Relaxed structures: amorphous Ta55Si32La13 oxide

A learned potential made each cell by melting and quenching, and DFT then relaxed it at 0 K.

A cell of the glass, with its volume free (La4O71Si10Ta18), relaxed in r2SCAN+rVV10:
103
Lattice="11.3637 0 0 0 11.3637 0 0 0 11.3637" pbc="T T T"
O 1.681 10.463 0.04
Si 0.894 3.886 0.226
O 4.845 4.869 0.271
O 0.623 5.496 0.319
O 5.736 0.174 0.532
O 8.963 5.222 0.752
O 5.4 7.9 1.087
O 10.234 1.076 1.339
O 6.127 2.702 1.564
Si 2.079 10.49 1.618
O 0.596 3.213 1.741
O 10.85 7.528 1.704
Si 6.127 1.1 1.796
O 3.618 10.063 1.857
O 1.958 0.68 2.082
O 3.508 3.274 2.144
Ta 5.107 4.269 2.059
O 7.779 7.762 2.169
O 7.625 0.783 2.338
Si 8.543 5.033 2.304
O 6.922 5.263 2.404
O 1.114 9.413 2.364
O 9.016 3.52 2.658
O 4.55 6.017 2.672
Ta 10.316 2.158 2.757
Ta 5.948 7.253 2.825
O 9.287 9.717 2.836
Si 0.532 8.011 2.889
O 5.075 0.773 3.013
Ta 2.102 2.34 3.002
O 1.62 6.839 3.185
O 9.353 5.985 3.313
O 6.526 10.025 3.32
Ta 4.55 10.214 3.534
Ta 8.942 7.867 3.671
Ta 8.152 10.89 3.712
O 4.8 8.34 3.842
O 0.421 1.983 3.968
O 1.799 4.173 4.098
O 9.339 1.193 4.202
O 5.146 4.066 4.179
O 10.905 8.107 4.189
O 2.722 10.083 4.347
Si 1.866 5.765 4.395
O 7.179 7.097 4.468
O 2.945 1.73 4.564
O 3.312 6.022 5.109
O 8.452 9.27 5.051
La 5.383 1.909 5.329
O 4.782 10.957 5.342
Si 4.48 4.926 5.435
O 7.54 0.143 5.65
O 0.777 6.098 5.564
O 9.267 6.873 5.896
O 7.55 3.023 6.111
O 5.624 5.852 6.149
Ta 2.967 10.669 6.107
Ta 9.077 1.844 6.198
La 1.637 2.747 6.242
O 10.595 2.825 6.225
O 3.895 3.733 6.359
Ta 7.377 6.63 6.385
Ta 11.099 7.476 6.429
O 0.906 9.006 6.424
O 1.227 0.247 6.619
O 9.78 0.012 6.691
Ta 8.225 10.014 6.889
O 3.588 1.031 7.047
O 3.558 9.329 7.134
O 7.219 8.273 7.23
O 9.908 9.08 7.431
O 7.749 5.198 7.584
Ta 11.36 10.508 7.611
O 5.888 1.979 7.767
O 0.297 6.895 8.038
O 8.717 2.083 8.105
Ta 7.27 3.449 8.238
La 2.667 7.576 8.349
Si 4.466 1.42 8.351
O 7.445 10.732 8.402
O 1.308 9.65 8.892
O 3.204 5.413 8.98
O 10.961 0.152 9.088
O 4.793 0.094 9.234
O 3.603 2.461 9.199
O 5.765 4.043 9.227
O 4.714 7.889 9.608
O 8.409 3.988 9.823
Ta 3.956 4.171 10.041
O 9.791 6.392 10.078
Ta 6.44 11.207 10.119
O 7.414 1.356 10.27
La 9.767 1.653 10.355
O 7.218 6.326 10.422
Si 0.944 9.409 10.448
O 11.26 3.253 10.527
Si 8.564 5.423 10.555
O 7.029 9.424 10.632
O 1.518 7.835 10.672
Ta 6.101 7.812 10.743
O 10.768 9.022 10.757
O 2.439 3.722 11.159
Ta 11.12 7.102 11.236

A cell of the glass, with its volume free (La4O66Si10Ta16), relaxed in r2SCAN+rVV10:
96
Lattice="11.0757 0 0 0 11.0757 0 0 0 11.0757" pbc="T T T"
O 5.372 2.378 0.007
Ta 7.185 1.959 0.21
La 3.409 3.456 0.2
La 10.117 3.946 0.276
O 1.002 7.439 0.26
O 6.516 10.969 0.527
O 6.151 5.848 0.59
O 11.036 1.286 1.076
O 3.346 5.818 1.248
Ta 5.051 6.939 1.35
O 6.16 8.611 1.431
O 9.395 7.947 1.547
Ta 1.714 6.701 1.781
Si 6.035 10.175 1.827
O 7.696 2.284 2.014
O 0.467 5.258 2.001
O 4.466 10.511 2.109
O 3.08 2.452 2.236
O 1.69 10.63 2.183
Si 0.263 0.339 2.352
O 3.026 8.094 2.502
O 10.21 10.27 2.621
O 9.968 3.532 2.652
Si 10.048 8.682 2.823
O 0.469 7.951 2.984
O 7.43 4.808 3.104
O 5.464 6.593 3.245
Ta 3.088 9.859 3.204
O 6.836 10.612 3.169
O 5.35 1.726 3.544
Si 3.732 2.046 3.63
Ta 8.34 3.225 3.645
O 0.381 1.126 3.797
O 1.996 5.834 3.796
Ta 0.085 4.627 3.91
Si 6.546 0.817 4.112
O 9.188 8.491 4.177
O 3.021 0.698 4.348
O 7.909 1.546 4.516
Ta 6.47 5.68 4.534
O 3.728 3.385 4.575
O 10.676 6.238 4.596
O 4.336 9.347 4.665
O 1.728 9.441 4.703
Ta 1.195 7.539 4.936
O 9.698 3.779 4.983
O 6.779 8.746 5.25
O 6.997 3.876 5.282
O 1.23 4 5.33
Ta 1.082 0.28 5.396
Ta 2.967 4.914 5.409
O 7.872 6.565 5.408
Si 8.27 8.154 5.448
O 5.958 0.183 5.547
O 4.913 5.569 5.68
Si 5.53 9.621 5.658
O 10.523 10.549 5.827
O 2.624 6.836 5.92
O 0.224 7.924 6.397
O 1.147 1.648 6.55
Si 6.967 3.471 6.9
O 8.817 8.693 6.866
O 5.66 2.47 7.001
La 10.565 3.139 7.285
O 3.162 4.557 7.259
O 5.294 9.786 7.26
O 1.452 10.183 7.333
O 8.314 2.842 7.39
Ta 5.266 0.71 7.533
Ta 10.534 9.404 7.46
O 6.468 4.816 7.695
O 0.146 5.281 7.852
Ta 4.714 5.463 7.998
O 3.471 0.735 8.054
O 4.842 7.368 8.372
Si 2.325 10.733 8.605
O 10.069 10.841 8.56
O 6.281 0.539 8.996
O 2.445 6.901 8.98
O 10.965 8.16 8.955
O 3.256 9.487 9.132
Si 3.602 7.926 9.35
Ta 0.704 6.126 9.351
O 10.705 2.43 9.61
O 4.435 4.798 9.618
O 1.446 0.348 9.732
La 6.355 9.361 9.847
O 8.33 8.482 9.962
Ta 10.546 0.637 10.27
O 1.293 4.68 10.386
O 10.088 6.166 10.37
O 8.703 0.846 10.638
O 8.006 3.436 10.596
O 4.323 7.942 10.799
Ta 9.947 8.156 10.771
O 10.634 9.861 11.04

A cell of the glass, with its volume free (La4O71Si10Ta18), relaxed in r2SCAN+rVV10:
103
Lattice="11.1284 0 0 0 11.1284 0 0 0 11.1284" pbc="T T T"
O 4.534 3.109 0.124
Si 0.878 4.085 0.143
O 10.391 3.83 0.216
O 8.867 6.386 0.376
O 2.724 9.111 0.4
Ta 4.156 10.212 0.629
Ta 2.07 7.154 0.735
O 1.479 1.028 0.914
Ta 3.057 2.17 0.915
Ta 8.922 2.81 1.182
O 1.642 3.515 1.47
O 8.025 1.166 1.572
O 10.654 10.476 1.574
La 5.039 5.386 1.668
O 9.812 8.027 1.847
O 5.052 9.09 1.825
O 3.886 0.582 1.851
O 8.164 4.365 2.004
O 2.817 5.897 1.976
Ta 9.107 6.149 2.341
O 6.779 7.115 2.307
O 1.364 7.832 2.436
O 3.96 2.983 2.516
O 10.756 5.435 2.534
O 7.386 9.843 2.688
O 9.92 2.517 2.827
Si 6.312 8.59 2.758
Ta 0.132 9.185 2.802
Si 7.531 0.326 2.88
O 6.135 1.043 3.247
O 1.492 10.333 3.526
La 1.65 4.526 3.635
Ta 4.366 1.48 3.76
O 2.347 1.735 3.944
O 8.562 0.627 4.082
O 4.027 5.194 4.127
O 8.915 6.775 4.118
O 5.633 8.567 4.241
Si 9.713 1.744 4.268
O 10.268 9.074 4.333
O 4.114 10.817 4.41
Si 1.459 0.498 4.487
O 11.067 0.984 4.612
O 4.779 2.533 5.248
Si 4.949 9.678 5.203
O 0.186 4.685 5.424
O 9.422 2.71 5.531
O 6.498 4.665 5.548
Ta 9.268 7.985 5.596
Ta 4.579 4.424 5.662
O 1.905 0.174 6.009
O 6.143 10.464 5.954
O 3.963 8.948 6.243
O 7.56 7.327 6.278
O 8.674 9.66 6.309
O 2.814 4.051 6.432
O 10.667 7.412 6.576
Ta 10.33 3.913 6.738
O 4.847 5.818 7.019
Si 7.383 10.36 6.958
O 8.907 5.162 7.125
Ta 6.926 5.77 7.06
O 0.737 2.525 7.347
O 7.856 0.74 7.365
Ta 1.219 0.629 7.714
Si 3.425 9.297 7.733
O 10.487 0.314 7.791
O 1.816 9.547 7.819
O 2.896 1.837 8.223
Ta 2.165 3.9 8.242
O 4.118 10.693 8.215
O 0.305 4.753 8.264
O 6.96 9.576 8.32
O 6.895 4.198 8.393
O 9.358 2.855 8.454
O 2.542 5.798 8.517
La 0.828 7.423 8.475
O 6.32 6.744 8.648
O 3.793 8.027 8.655
Ta 9.045 1.078 8.783
O 4.18 4.177 8.901
Si 4.067 0.972 8.983
O 5.465 1.756 8.973
Ta 4.493 6.223 9.128
O 9.746 7.241 9.295
O 1.298 0.216 9.568
La 8.961 5.034 9.624
Ta 5.898 3.441 9.83
Si 7.037 9.963 9.893
O 7.74 0.293 9.975
O 10.155 9.945 10.105
O 1.775 3.245 10.175
O 5.752 5.275 10.548
O 5.528 10.038 10.487
O 3.646 0.748 10.562
O 9.944 1.475 10.749
O 7.586 3.15 10.827
O 7.831 8.882 10.788
O 3.733 6.724 10.896
Ta 9.625 8.181 10.931
Ta 0.091 0.148 11.047
O 1.102 5.659 11.023
O 0.513 8.034 10.973

A cell of the glass, with its volume free (La4O66Si10Ta16), relaxed in r2SCAN+rVV10:
96
Lattice="11.0618 0 0 0 11.0618 0 0 0 11.0618" pbc="T T T"
O 3.88 3.038 0.111
O 9.98 6.627 0.091
O 7.754 9.238 0.303
Ta 9.47 4.565 0.949
O 0.063 9.711 0.989
Ta 2.538 2.091 1.056
O 2.374 6.415 1.143
O 5.258 8.841 1.071
O 5.894 3.92 1.485
O 0.94 1.128 1.573
O 3.712 0.849 1.841
O 9.325 2.932 1.789
O 0.098 5.023 1.924
Ta 3.982 10.004 1.88
La 8.996 8.035 1.953
O 8.342 5.643 2.079
Si 0.069 10.927 2.06
O 9.564 0.236 2.346
O 6.914 1.552 2.347
O 2.426 3.489 2.325
O 2.473 9.026 2.41
Ta 1.793 5.42 2.539
Si 6.174 2.949 2.751
Ta 8.688 1.717 3.177
O 10.699 8.558 3.384
O 4.853 10.049 3.521
O 4.794 2.749 3.565
O 7.392 3.53 3.697
O 0.717 10.78 3.651
O 1.469 6.769 3.838
O 3.425 5.228 3.89
O 8.044 7.399 3.935
Ta 7.852 5.591 4.134
Ta 1.296 8.587 4.085
O 9.771 5.054 4.243
O 10.084 2.44 4.307
Ta 3.211 3.353 4.436
O 2.489 1.599 4.612
O 1.216 3.997 4.555
O 5.916 5.742 4.594
O 8.113 0.61 4.679
Si 1.635 0.295 4.898
Si 10.681 3.858 4.857
O 2.634 10.075 4.962
O 3.951 7.816 5.078
Ta 4.622 9.687 5.476
Ta 4.318 6.054 5.551
O 6.358 8.937 5.719
O 5.594 0.31 5.779
O 0.758 8.631 5.939
O 4.167 3.812 5.964
O 7.938 5.206 6.046
Ta 7.472 10.488 5.973
O 9.027 9.339 6.136
O 0.85 0.454 6.28
O 10.349 3.974 6.482
O 2.557 5.874 6.563
O 10.096 6.63 6.726
Si 9.298 5.176 6.876
Ta 10.366 8.483 7.131
La 5.735 2.267 7.345
O 4.114 9.694 7.309
O 5.125 6.32 7.354
O 7.516 0.198 7.637
Si 0.687 0.227 7.881
Si 2.118 5.279 7.977
O 2.224 3.629 8.096
O 10.555 10.216 8.145
O 7.62 3.073 8.159
O 0.018 1.632 8.383
O 9.014 5.226 8.471
O 0.564 5.273 8.56
O 4.377 1.044 8.667
O 9.072 8.041 8.727
O 1.969 10.733 8.673
O 0.488 7.794 8.832
Ta 3.914 10.397 9.101
Ta 0.669 3.206 9.179
O 2.95 5.935 9.2
Ta 4.77 6.629 9.168
Ta 10.11 6.544 9.291
O 3.803 8.271 9.491
La 8.618 10.654 9.626
Si 7.774 2.936 9.758
O 5.81 10.118 9.835
O 6.267 7.509 10.023
O 8.681 1.683 10.197
O 6.192 2.631 10.181
O 5.241 5.082 10.194
O 1.635 2.268 10.422
O 10.664 4.043 10.483
O 8.106 4.241 10.698
La 1.755 8.3 10.832
Si 6.253 8.908 10.837
Si 5.329 3.709 11.034
O 3.208 10.245 11.009

A cell of the glass, with its volume free (La4O71Si10Ta18), relaxed in r2SCAN+rVV10:
103
Lattice="11.413 0 0 0 11.413 0 0 0 11.413" pbc="T T T"
O 5.024 6.009 0.007
O 0.756 0.736 0.185
O 6.332 2.964 0.157
Si 8.837 5.145 0.173
O 4.235 1.904 0.328
O 9.911 2.055 0.399
Ta 2.65 0.919 0.597
La 10.975 7.968 0.776
La 4.216 4.347 1.192
O 7.62 10.069 1.237
O 2.065 2.784 1.499
O 7.735 1.454 1.743
O 8.745 4.547 1.706
O 1.587 7.541 2.03
O 10.243 9.697 2.255
O 2.878 0.426 2.466
O 4.174 6.567 2.467
Ta 7.222 11.254 2.533
O 9.856 6.916 2.565
O 0.045 4.582 2.679
O 5.369 11.033 2.809
Ta 1.266 3.234 3.118
O 4.778 2.132 3.152
Ta 9.739 5.232 3.253
Si 4.202 0.584 3.364
O 5.579 4.608 3.438
Ta 2.683 7.407 3.467
Si 5.185 6.207 3.719
O 6.456 7.192 3.737
O 2.633 4.145 3.842
Ta 9.884 9.614 4.019
O 8.13 10.692 3.995
O 3.008 9.135 4.142
Si 5.504 3.147 4.195
O 0.628 1.89 4.275
O 9.576 3.514 4.365
O 6.996 2.623 4.55
O 0.014 8.662 4.619
O 8.088 5.579 4.69
O 1.659 6.531 4.744
O 8.708 8.216 4.781
O 10.502 11.245 4.761
O 4.17 6.426 4.918
O 4.012 0.3 4.952
Si 7.531 7.157 4.986
O 10.489 5.847 5.06
Si 0.286 0.727 5.375
O 4.696 3.17 5.56
Ta 8.177 3.732 5.568
O 1.526 11.146 5.575
Ta 0.102 7.137 5.821
Ta 2.992 9.94 5.898
O 2.395 2.352 6.345
La 2.863 4.874 6.442
O 6.752 7.349 6.383
O 4.591 9.103 6.433
Ta 3.995 1.613 6.621
O 11.171 1.269 6.817
O 6.85 4.593 6.781
O 6.035 0.794 6.936
O 1.788 8.776 6.874
O 8.816 3.129 7.227
O 0.969 6.082 7.176
O 10.635 8.015 7.287
O 3.456 11.282 7.47
O 4.091 6.518 7.637
O 8.792 0.492 7.743
Ta 5.36 7.76 7.688
Si 10.375 0.599 8.053
O 4.386 2.641 8.157
Ta 7.027 0.392 8.403
O 1.686 3.936 8.427
Ta 0.519 8.968 8.403
O 10.833 10.491 8.368
Ta 7.626 4.216 8.479
O 8.903 5.531 8.561
O 7.077 9.936 8.858
O 4.518 9.12 9.024
La 11.173 5.424 9.066
O 6.326 6.972 9.156
O 7.189 2.215 9.262
O 1.883 10.045 9.251
O 10.627 1.455 9.401
O 5.947 4.291 9.423
Ta 3.648 10.673 9.392
O 5.239 0.592 9.574
Si 2.11 3.09 9.703
O 0.434 7.712 9.775
O 2.574 1.509 9.854
Ta 5.068 2.625 9.965
O 3.435 3.835 10.376
O 8.613 3.863 10.534
O 7.867 0.279 10.594
O 0.685 3.197 10.603
O 9.271 8.877 10.663
Ta 7.666 9.646 10.72
Si 6.244 6.804 10.784
Si 11.2 1.828 10.876
O 6.342 8.395 11.208
Ta 8.011 2.078 11.327
O 10.272 5.823 11.29
O 7.639 6.175 11.343
O 3.397 10.751 11.318

A cell of the glass, with its volume free (La4O71Si10Ta18), relaxed in r2SCAN+rVV10:
103
Lattice="11.2379 0 0 0 11.2379 0 0 0 11.2379" pbc="T T T"
Ta 0.745 3.383 0.162
Si 9.284 2.476 0.338
O 2.033 6.673 0.571
Ta 0.146 7.028 0.629
Ta 4.355 10.273 0.601
O 7.86 3.128 0.797
O 0.098 5.069 0.768
La 3.947 4.645 1.281
O 6.045 10.902 1.345
O 10.441 2.54 1.533
O 1.993 2.772 1.464
O 0.83 8.645 1.64
O 10.024 10.606 1.611
O 4.021 0.973 1.849
O 9.948 6.838 1.913
O 1.451 0.223 1.977
O 3.466 9.59 2.099
O 5.986 4.472 2.203
Si 7.285 3.575 2.289
O 7.851 9.721 2.748
Ta 5.673 0.702 2.872
O 6.879 2.103 2.941
Ta 1.622 9.768 2.883
Ta 2.535 1.626 3.056
O 8.587 4.135 3.105
Ta 9.498 10.597 3.335
O 3.337 3.438 3.419
O 10.967 4.681 3.534
O 9.36 1.185 3.655
Ta 10.397 2.881 3.668
Ta 9.549 6.048 3.654
O 7.92 7.173 3.779
O 5.242 8.039 3.823
O 0.871 2.104 3.872
O 3.716 5.829 3.997
O 11.154 9.824 3.992
Ta 7.016 8.747 4.14
O 5.759 10.603 4.213
O 2.606 11.146 4.166
O 4.399 1.484 4.296
O 2.155 8.492 4.3
O 10.809 7.219 4.425
Si 3.61 4.364 4.722
Ta 3.779 7.533 4.919
O 8.497 9.984 5.056
O 10.011 3.065 5.517
O 9.07 5.495 5.496
Ta 4.116 0.012 5.559
O 4.916 4.17 5.64
O 2.336 4.214 5.703
O 1.944 6.749 5.844
Ta 0.485 8.23 5.754
O 4.106 9.377 5.894
O 6.887 8.569 6.119
O 1.056 9.969 6.241
Si 9.834 4.436 6.425
O 6.721 2.579 6.463
O 4.641 7.111 6.518
O 9.841 8.418 6.579
Si 1.649 5.332 6.654
O 5.625 0.244 6.782
O 2.832 0.564 6.814
O 0.087 5.011 6.787
Si 5.589 3.664 7.02
Ta 8.458 9.71 7.024
O 8.301 0.459 7.061
Si 1.361 11.202 7.227
O 0.251 1.067 7.278
Si 6.861 1.187 7.251
Ta 5.41 8.683 7.535
O 0.625 7.683 7.598
O 9.163 3.971 7.809
O 4.498 2.726 7.918
O 6.244 4.658 8.064
O 2.368 5.393 8.095
O 7 9.563 8.259
O 4.158 9.795 8.499
La 9.904 1.871 8.571
O 9.735 9.865 8.571
O 1.529 10.435 8.688
O 8.983 6.925 8.781
Ta 10.417 8.012 8.797
O 6.826 1.582 8.878
O 5.606 7.45 8.897
O 2.582 7.974 9.28
Si 2.768 9.563 9.296
Ta 5.107 2.047 9.598
La 7.863 5.055 9.613
Ta 2.311 6.166 9.846
O 0.356 6.466 9.865
O 0.626 1.864 10.25
O 4.491 0.518 10.428
O 9.876 3.555 10.478
Si 5.464 7.201 10.507
O 2.216 4.291 10.553
O 4.18 6.176 10.597
O 10.707 8.531 10.675
O 9.253 1.076 10.794
O 2.649 10.049 10.843
O 5.191 3.327 10.851
O 6.745 6.468 11.063
La 0.1 10.89 11.099
O 5.073 8.665 11.165
